Relaxed structures: R-3m Ba3V2O8(01-12) on P4mm BaTiO3(110)

1 cell of Ba3V2O8(01-12) on 2 of BaTiO3(110), with [2-1-10] along [1-10]; the film is strained by +3.1% and −2.2% in the plane and −0.3% along its normal. The learned potential PET-MAD placed the film on the substrate, for up to three pairs of terminations. DFT then relaxed up to 6 Å on each side of the interface, with the rest of the substrate held and the rest of the film rigid, and the same atoms of each slab alone.

The interface (26 Ba, 74 O, 14 Ti and 8 V atoms), relaxed in r2SCAN+rVV10:
122
Lattice="0 5.6231 0 -8.0758 0 0 0 0 51.2" pbc="T T F"
O -6.103 1.396 6.609
O -2.065 1.396 6.609
Ba -4.04 5.618 7.63
Ba -0.002 5.618 7.63
O -4.111 2.929 7.792
O -0.073 2.929 7.792
Ti -6.017 2.592 7.873
Ti -1.979 2.592 7.873
O -6.12 4.353 9.116
O -2.082 4.353 9.116
O -6.091 1.456 9.28
O -2.053 1.456 9.28
Ba -8.06 2.79 10.629
Ba -4.022 2.79 10.629
Ti -5.972 5.542 10.586
Ti -1.935 5.542 10.586
O -4.129 5.612 10.584
O -0.091 5.612 10.584
O -6.101 1.406 12.011
O -2.063 1.406 12.011
O -6.101 4.217 12.011
O -2.063 4.217 12.011
Ba -8.063 0 13.417
Ba -4.025 0 13.417
Ti -5.989 2.812 13.417
O -4.123 2.812 13.417
Ti -1.951 2.812 13.417
O -0.085 2.812 13.417
O -6.101 1.406 14.823
O -2.063 1.406 14.823
O -6.101 4.217 14.823
O -2.063 4.217 14.823
Ti -5.989 0 16.229
O -4.123 0 16.229
Ti -1.951 0 16.229
O -0.085 0 16.229
Ba -8.063 2.812 16.229
Ba -4.025 2.812 16.229
O -6.101 1.406 17.635
O -2.063 1.406 17.635
O -6.101 4.217 17.635
O -2.063 4.217 17.635
Ba -8.063 0 19.04
Ba -4.025 0 19.04
Ti -5.989 2.812 19.04
O -4.123 2.812 19.04
Ti -1.951 2.812 19.04
O -0.085 2.812 19.04
O -6.107 1.436 20.443
O -2.069 1.445 20.421
O -6.104 4.23 20.474
O -2.061 4.247 20.457
Ba -4.002 2.813 21.842
Ba -0.018 2.819 21.835
Ti -6 5.562 21.845
O -4.149 0.025 21.868
O -0.074 0.024 21.857
Ti -1.916 5.614 21.877
O -6.122 1.409 23.239
O -2.066 1.503 23.208
O -6.106 4.327 23.342
O -2.085 4.354 23.27
Ti -6.06 2.642 24.549
O -0.06 2.95 24.597
Ba -3.971 5.579 24.614
Ti -1.904 2.745 24.692
O -4.183 2.872 24.699
Ba -0.001 5.622 24.902
O -1.967 1.436 25.869
O -6.206 1.658 26.033
O -2.311 4.207 26.255
Ba -3.935 2.127 27.366
O -8.056 4.834 27.607
V -1.631 4.642 27.852
O -2.186 0.397 28.684
Ba -7.706 1.752 28.767
O -5.325 0.451 28.856
O -1.921 3.338 28.918
O -5.499 3.233 29.032
V -5.579 4.725 29.855
O -7.063 4.891 30.669
Ba -3.75 1.862 30.835
O -4.275 4.711 30.98
O -0.819 1.856 31.311
Ba -1.438 4.666 31.517
O -6.11 1.942 31.976
V -7.7 1.882 32.572
O -3.145 0.471 33.245
O -3.184 3.217 33.219
Ba -5.531 4.675 33.402
O -7.865 0.522 33.592
O -7.922 3.266 33.562
V -3.357 1.856 34.237
O -4.904 1.905 34.955
Ba -1.542 4.687 35.262
O -2.14 1.825 35.446
O -6.74 4.716 35.858
Ba -7.338 1.864 36.047
O -3.974 4.662 36.358
V -5.524 4.694 37.071
O -1.008 0.405 37.718
O -0.969 3.283 37.744
Ba -3.355 1.863 37.901
O -5.746 0.455 38.061
O -5.689 3.334 38.09
V -1.181 4.668 38.735
O -2.731 4.66 39.426
Ba -7.414 1.871 39.803
O -8.036 4.687 39.949
O -4.513 1.858 40.388
Ba -5.13 4.681 40.507
O -1.766 1.859 40.887
V -3.311 1.866 41.621
O -6.793 0.445 42.319
O -6.791 3.296 42.331
Ba -1.154 4.682 42.312
O -3.527 0.427 42.523
O -3.526 3.312 42.512
V -7.055 1.865 43.297
O -0.574 1.86 43.777
Ba -5.205 4.688 44.024
O -5.936 1.845 44.579

The strained slab of R-3m Ba3V2O8(01-12) alone (12 Ba, 32 O and 8 V atoms), relaxed in r2SCAN+rVV10:
52
Lattice="0 5.6231 0 -8.0758 0 0 0 0 32" pbc="T T F"
O -2.941 4.431 7.073
Ba -3.674 1.81 7.6
O -0.244 4.178 7.813
V -1.799 4.532 8.323
O -5.361 0.506 9.127
O -1.926 0.47 9.107
O -5.29 3.246 9.149
Ba -7.706 1.991 9.359
O -2.162 3.286 9.479
V -5.545 4.685 10.033
O -7.099 4.62 10.749
Ba -3.766 1.866 11.15
O -4.349 4.724 11.273
O -0.862 1.835 11.718
Ba -1.468 4.682 11.838
O -6.162 1.898 12.227
V -7.709 1.877 12.924
O -3.154 0.466 13.598
O -3.193 3.212 13.571
Ba -5.539 4.669 13.754
O -7.874 0.517 13.944
O -7.931 3.261 13.915
V -3.366 1.851 14.589
O -4.913 1.9 15.308
Ba -1.55 4.682 15.614
O -2.149 1.82 15.798
O -6.749 4.711 16.211
Ba -7.347 1.859 16.399
O -3.983 4.656 16.711
V -5.533 4.689 17.423
O -1.017 0.4 18.07
O -0.978 3.277 18.096
Ba -3.363 1.858 18.253
O -5.755 0.45 18.413
O -5.698 3.329 18.443
V -1.19 4.663 19.088
O -2.74 4.654 19.779
Ba -7.423 1.866 20.156
O -8.045 4.682 20.302
O -4.522 1.852 20.741
Ba -5.139 4.675 20.859
O -1.775 1.854 21.24
V -3.32 1.861 21.974
O -6.801 0.44 22.671
O -6.799 3.291 22.683
Ba -1.163 4.677 22.665
O -3.536 0.422 22.875
O -3.535 3.307 22.865
V -7.063 1.86 23.649
O -0.583 1.855 24.129
Ba -5.214 4.683 24.377
O -5.945 1.84 24.931
